Relaxed structures: Co2Ga2Sn

The amount of Si in Co2Ga2Sn was varied, by putting it in place of one Ga atom in cells of 30, 15 and 10 atoms. In each cell the atoms and the lattice relaxed.

Co2Ga2Sn (P-3m1), relaxed in r2SCAN (our DFT code):
{"group": "P-3m1", "cell": {"a": 4.184, "c": 4.871}, "sites": [["Co", "2d", "1/3", "2/3", 0.1438], ["Ga", "2d", "1/3", "2/3", 0.6335], ["Sn", "1a", 0, 0, 0]]}

Co2Ga2Sn (P-3m1), relaxed in revTPSS (VASP):
{"group": "P-3m1", "cell": {"a": 4.175, "c": 4.844}, "sites": [["Co", "2d", "1/3", "2/3", 0.1436], ["Ga", "2d", "1/3", "2/3", 0.6342], ["Sn", "1a", 0, 0, 0]]}

Si substituting for Ga in Co2Ga2Sn (P-3m1), 8.33% Si, relaxed in r2SCAN (our DFT code):
{"group": "P31m", "cell": {"a": 7.242, "c": 9.696}, "sites": [["Co", "1a", 0, 0, 0.4324], ["Co", "1a", 0, 0, 0.9139], ["Co", "2b", "1/3", "2/3", 0.4291], ["Co", "2b", "1/3", "2/3", 0.9289], ["Co", "3c", 0, 0.6697, 0.0718], ["Co", "3c", 0, 0.6817, 0.5748], ["Ga", "1a", 0, 0, 0.1816], ["Ga", "2b", "1/3", "2/3", 0.1838], ["Ga", "2b", "1/3", "2/3", 0.6841], ["Ga", "3c", 0, 0.6676, 0.8173], ["Ga", "3c", 0, 0.6696, 0.3175], ["Si", "1a", 0, 0, 0.6775], ["Sn", "3c", 0, 0.3333, 0.9998], ["Sn", "3c", 0, 0.3404, 0.4999]]}

Si substituting for Ga in Co2Ga2Sn (P-3m1), 8.33% Si, relaxed in PBEsol (our DFT code):
{"group": "P31m", "cell": {"a": 7.225, "c": 9.669}, "sites": [["Co", "1a", 0, 0, 0.4325], ["Co", "1a", 0, 0, 0.9143], ["Co", "2b", "1/3", "2/3", 0.4293], ["Co", "2b", "1/3", "2/3", 0.9291], ["Co", "3c", 0, 0.6696, 0.0716], ["Co", "3c", 0, 0.6814, 0.5744], ["Ga", "1a", 0, 0, 0.1815], ["Ga", "2b", "1/3", "2/3", 0.1837], ["Ga", "2b", "1/3", "2/3", 0.6841], ["Ga", "3c", 0, 0.6675, 0.8173], ["Ga", "3c", 0, 0.6696, 0.3176], ["Si", "1a", 0, 0, 0.6774], ["Sn", "3c", 0, 0.3333, 0.9998], ["Sn", "3c", 0, 0.3403, 0.4999]]}

Si substituting for Ga in Co2Ga2Sn (P-3m1), 8.33% Si, relaxed in HSE06 (our DFT code):
{"group": "P31m", "cell": {"a": 7.219, "c": 9.664}, "sites": [["Co", "1a", 0, 0, 0.4313], ["Co", "1a", 0, 0, 0.9118], ["Co", "2b", "1/3", "2/3", 0.4305], ["Co", "2b", "1/3", "2/3", 0.9304], ["Co", "3c", 0, 0.6741, 0.0714], ["Co", "3c", 0, 0.6863, 0.5745], ["Ga", "1a", 0, 0, 0.1798], ["Ga", "2b", "1/3", "2/3", 0.1834], ["Ga", "2b", "1/3", "2/3", 0.6841], ["Ga", "3c", 0, 0.6676, 0.8178], ["Ga", "3c", 0, 0.6691, 0.3184], ["Si", "1a", 0, 0, 0.6755], ["Sn", "3c", 0, 0.3351, 0.9994], ["Sn", "3c", 0, 0.342, 0.5001]]}

Si substituting for Ga in Co2Ga2Sn (P-3m1), 16.7% Si, relaxed in r2SCAN (our DFT code):
15
Lattice="2.0869 -3.6146 -4.8321 -4.1737 0 -4.8321 2.0869 3.6146 -4.8321" pbc="T T T"
Sn -0.008 -0.049 -9.662
Co 2.087 -1.205 -8.979
Co 0 2.41 -9.028
Co -2.087 -1.205 -8.836
Ga 0.001 -2.422 -7.905
Ga -2.077 1.212 -7.905
Ga 2.076 1.21 -7.905
Si -2.087 -1.205 -6.552
Ga 2.087 -1.205 -6.591
Ga 0 2.41 -6.621
Co -0.074 -2.364 -5.554
Co -2.089 1.118 -5.554
Co 2.164 1.246 -5.554
Sn 2.049 -3.583 -4.83
Sn 0.047 0.017 -4.83

Si substituting for Ga in Co2Ga2Sn (P-3m1), 16.7% Si, relaxed in PBEsol (our DFT code):
15
Lattice="2.0819 -3.606 -4.8201 -4.1638 0 -4.8201 2.0819 3.606 -4.8201" pbc="T T T"
Sn -0.008 -0.048 -9.638
Co 2.082 -1.202 -8.959
Co 0 2.404 -9.007
Co -2.082 -1.202 -8.819
Ga 0.001 -2.416 -7.885
Ga -2.072 1.209 -7.885
Ga 2.071 1.207 -7.885
Ga 2.082 -1.202 -6.575
Ga 0 2.404 -6.606
Si -2.082 -1.202 -6.536
Co -0.071 -2.359 -5.537
Co -2.085 1.118 -5.537
Co 2.157 1.241 -5.537
Sn 2.044 -3.575 -4.818
Sn 0.046 0.017 -4.818

Si substituting for Ga in Co2Ga2Sn (P-3m1), 16.7% Si, relaxed in HSE06 (our DFT code):
15
Lattice="2.0789 -3.6007 -4.8168 -4.1578 0 -4.8168 2.0789 3.6007 -4.8168" pbc="T T T"
Sn -0.007 -0.05 -9.632
Co 2.079 -1.2 -8.959
Co 0 2.4 -9.013
Co -2.079 -1.2 -8.801
Ga 0 -2.407 -7.886
Ga -2.073 1.204 -7.886
Ga 2.073 1.203 -7.886
Ga 2.079 -1.2 -6.563
Ga 0 2.4 -6.596
Si -2.079 -1.2 -6.519
Co -0.074 -2.35 -5.534
Co -2.086 1.111 -5.534
Co 2.16 1.239 -5.534
Sn 2.039 -3.57 -4.815
Sn 0.046 0.019 -4.815

Si substituting for Ga in Co2Ga2Sn (P-3m1), 25% Si, relaxed in r2SCAN (our DFT code):
10
Lattice="4.1745 0 0 -2.0873 3.6153 0 0 0 9.6027" pbc="T T T"
Sn 0 0 0.002
Co 0 2.41 0.811
Ga 2.087 1.205 1.747
Si 0 2.41 3.075
Co 2.087 1.205 4.053
Sn 0 0 4.808
Co 0 2.41 5.41
Ga 2.087 1.205 6.545
Ga 0 2.41 7.846
Co 2.087 1.205 8.915

Si substituting for Ga in Co2Ga2Sn (P-3m1), 25% Si, relaxed in PBEsol (our DFT code):
10
Lattice="4.1657 0 0 -2.0828 3.6076 0 0 0 9.5797" pbc="T T T"
Sn 0 0 0.003
Co 0 2.405 0.804
Ga 2.083 1.203 1.742
Si 0 2.405 3.068
Co 2.083 1.203 4.047
Sn 0 0 4.796
Co 0 2.405 5.397
Ga 2.083 1.203 6.53
Ga 0 2.405 7.827
Co 2.083 1.203 8.896

Si substituting for Ga in Co2Ga2Sn (P-3m1), 25% Si, relaxed in LDA (Quantum ESPRESSO):
10
Lattice="4.1233 0 0 -2.0617 3.5709 0 0 0 9.4848" pbc="T T T"
Sn 0 0 0.001
Co 0 2.381 0.795
Ga 2.062 1.19 1.721
Si 0 2.381 3.038
Co 2.062 1.19 4.005
Sn 0 0 4.753
Co 0 2.381 5.35
Ga 2.062 1.19 6.465
Ga 0 2.381 7.75
Co 2.062 1.19 8.804

Si substituting for Ga in Co2Ga2Sn (P-3m1), 25% Si, relaxed in revTPSS (VASP):
10
Lattice="4.1661 0 0 -2.083 3.6079 0 0 0 9.5555" pbc="T T T"
Sn 0 0 0.002
Co 0 2.405 0.794
Ga 2.083 1.203 1.735
Si 0 2.405 3.061
Co 2.083 1.203 4.039
Sn 0 0 4.784
Co 0 2.405 5.391
Ga 2.083 1.203 6.511
Ga 0 2.405 7.811
Co 2.083 1.203 8.872

Si substituting for Ga in Co2Ga2Sn (P-3m1), 25% Si, relaxed in HSE06 (our DFT code):
10
Lattice="4.1609 0 0 -2.0804 3.6034 0 0 0 9.561" pbc="T T T"
Sn 0 0 0.008
Co 0 2.402 0.812
Ga 2.08 1.201 1.738
Si 0 2.402 3.069
Co 2.08 1.201 4.04
Sn 0 0 4.779
Co 0 2.402 5.368
Ga 2.08 1.201 6.51
Ga 0 2.402 7.82
Co 2.08 1.201 8.88
